Relaxed surfaces of Y3PbN2 (P63/mmc)

Miller indices refer to the conventional cell with roughly a = 3.5 Å, c = 21.1 Å. A slab's termination, or an adsorbate's site, needn't be the most stable one. Unless it was free, the lattice is the bulk crystal's, which may come from another functional.

A (0001) slab (4 N, 2 Pb and 6 Y atoms), relaxed in r2SCAN with the first 5 atoms held:
12
Lattice="3.5307 0 0 -1.7654 3.0577 0 0 0 33.7832" pbc="T T F"
Y 1.765 1.019 13.02
Pb 0 0 15.601
Y 1.765 1.019 18.182
N 0 2.038 19.409
Y 0 0 20.867
Y 0 2.038 7.626
N 1.765 1.019 8.914
Y 0 0 10.323
N 0 2.038 11.821
N 1.765 1.019 22.298
Y 0 2.038 23.575
Pb 0 0 26.367

A (10-10) slab (16 N, 8 Pb and 24 Y atoms), relaxed in r2SCAN:
48
Lattice="3.5307 0 0 0 21.0644 0 0 0 30.5886" pbc="T T F"
Pb 0 5.266 7.699
Y 1.765 2.715 8.788
Y 1.765 7.817 8.788
N 0 1.628 9.834
N 0 8.904 9.834
Pb 1.765 5.266 10.698
Y 1.765 0.164 10.899
Y 1.765 10.368 10.899
N 0 11.779 11.787
N 0 19.817 11.787
Y 0 2.827 11.86
Y 0 7.705 11.86
Y 1.765 13.112 12.599
Y 1.765 18.484 12.599
N 1.765 1.534 12.818
N 1.765 8.998 12.818
Pb 0 15.798 13.389
Y 0 0.057 13.812
Y 0 10.476 13.812
Pb 0 5.266 13.965
N 1.765 12.001 14.705
N 1.765 19.596 14.705
Y 1.765 2.729 14.939
Y 1.765 7.803 14.939
Y 0 13.261 15.649
Y 0 18.335 15.649
N 0 1.468 15.883
N 0 9.064 15.883
Pb 1.765 15.798 16.624
Y 1.765 10.589 16.776
Y 1.765 21.008 16.776
Pb 1.765 5.266 17.199
N 0 12.066 17.77
N 0 19.53 17.77
Y 0 2.58 17.99
Y 0 7.952 17.99
Y 1.765 13.359 18.729
Y 1.765 18.237 18.729
N 1.765 1.247 18.802
N 1.765 9.285 18.802
Y 0 10.697 19.689
Y 0 20.9 19.689
Pb 0 15.798 19.891
N 1.765 12.16 20.754
N 1.765 19.436 20.754
Y 0 13.248 21.801
Y 0 18.349 21.801
Pb 1.765 15.798 22.89

A (10-11) slab (16 N, 8 Pb and 24 Y atoms), relaxed in r2SCAN with the first 27 atoms held:
48
Lattice="3.5307 0 0 1.7654 21.2852 0 0 0 30.5635" pbc="T T F"
N 1.765 0.711 12.146
Y 3.531 7.18 12.055
Pb 1.765 15.195 12.189
N 3.531 11.28 12.651
Y 1.765 20.407 12.946
N 1.765 8.248 13.24
Pb 3.531 4.333 13.702
N 3.531 18.817 13.745
Y 1.765 12.348 13.836
Y 1.765 1.632 14.34
Y 3.531 9.544 14.459
Y 1.765 17.457 14.577
Y 1.765 6.741 15.081
N 3.531 0.271 15.172
Pb 3.531 14.756 15.215
N 1.765 10.841 15.677
Y 3.531 19.967 15.972
N 3.531 7.809 16.266
Pb 1.765 3.894 16.728
N 1.765 18.378 16.771
Y 3.531 11.909 16.862
Y 3.531 1.193 17.366
Y 1.765 9.105 17.485
Y 3.531 17.018 17.603
Y 3.531 6.302 18.107
Pb 1.765 14.317 18.241
N 3.531 21.117 18.198
Pb 3.531 5.247 7.705
Y 1.765 2.492 8.351
Y 1.765 7.718 9.092
N 3.531 1.247 9.205
Y 3.531 20.901 10.076
N 3.531 8.662 10.262
Pb 1.765 4.825 10.601
N 1.765 19.389 10.812
Y 3.531 2.156 11.36
Y 3.531 17.957 11.519
Y 1.765 10.036 11.56
N 3.531 10.396 18.718
Y 1.765 19.564 18.873
N 1.765 7.466 19.203
N 3.531 17.864 19.759
Y 1.765 11.562 19.885
Y 3.531 8.704 20.329
Y 1.765 16.609 20.594
Pb 3.531 13.931 21.565
N 1.765 10.03 21.672
Y 3.531 10.912 22.767

A (20-21) slab (28 N, 14 Pb and 42 Y atoms), relaxed in r2SCAN with the first 49 atoms held:
84
Lattice="3.5307 0 0 1.7654 42.2396 0 0 0 30.1075" pbc="T T F"
Y 3.531 7.532 11.903
N 3.531 11.663 12.203
Pb 1.765 26.04 12.225
Y 3.531 39.193 12.157
N 1.765 1.085 12.457
Y 1.765 31.292 12.606
N 3.531 19.26 12.754
N 1.765 8.682 13.008
Pb 1.765 36.545 12.987
Y 3.531 23.392 13.054
Y 1.765 12.814 13.308
Y 3.531 28.541 13.428
Y 1.765 41.797 13.368
Pb 3.531 4.81 13.749
Y 1.765 17.962 13.682
N 3.531 32.673 13.728
N 1.765 22.094 13.982
Y 3.531 10.062 14.131
N 3.531 40.269 14.279
Pb 3.531 15.314 14.512
N 1.765 29.691 14.533
Y 1.765 2.161 14.579
Y 1.765 33.823 14.833
Y 3.531 20.566 14.893
Y 1.765 7.31 14.953
Y 1.765 38.972 15.207
N 1.765 11.442 15.253
Pb 3.531 25.819 15.274
N 3.531 0.864 15.507
Y 3.531 31.071 15.655
N 1.765 19.039 15.804
Pb 3.531 36.323 16.037
N 3.531 8.46 16.058
Y 1.765 23.171 16.104
Y 3.531 12.592 16.358
Y 3.531 41.576 16.418
Y 1.765 28.319 16.478
Y 3.531 17.741 16.732
Pb 1.765 4.588 16.799
N 1.765 32.451 16.778
N 3.531 21.873 17.032
Y 1.765 9.841 17.18
N 1.765 40.048 17.329
Y 3.531 1.94 17.629
Pb 1.765 15.093 17.562
N 3.531 29.469 17.583
Y 1.765 20.345 17.943
Y 3.531 33.601 17.883
Y 3.531 7.089 18.002
Pb 3.531 5.272 7.713
Y 1.765 2.559 8.55
Y 1.765 7.846 8.909
Pb 3.531 26.219 9.29
N 3.531 1.382 9.49
N 3.531 8.88 10.007
Y 1.765 23.51 10.052
Y 1.765 28.782 10.409
Y 3.531 42.045 10.486
Pb 1.765 5.069 10.623
N 3.531 22.336 10.989
Y 1.765 10.304 11.217
N 1.765 40.593 11.332
N 3.531 29.862 11.497
Y 3.531 2.457 11.565
Y 1.765 20.741 11.971
Y 3.531 38.681 18.232
N 3.531 11.218 18.311
N 1.765 0.562 18.447
Y 1.765 30.823 18.576
N 3.531 18.751 18.853
N 1.765 8.327 19.008
Pb 1.765 36.07 19.204
Y 1.765 41.34 19.298
Y 1.765 12.456 19.401
Y 1.765 17.506 19.756
N 3.531 32.25 19.786
Y 3.531 9.644 20.044
N 3.531 39.767 20.3
Pb 3.531 14.932 20.862
Y 1.765 33.269 20.886
N 1.765 11.052 21.289
Y 1.765 38.612 21.261
Pb 3.531 35.87 22.075
Y 3.531 12.004 22.325
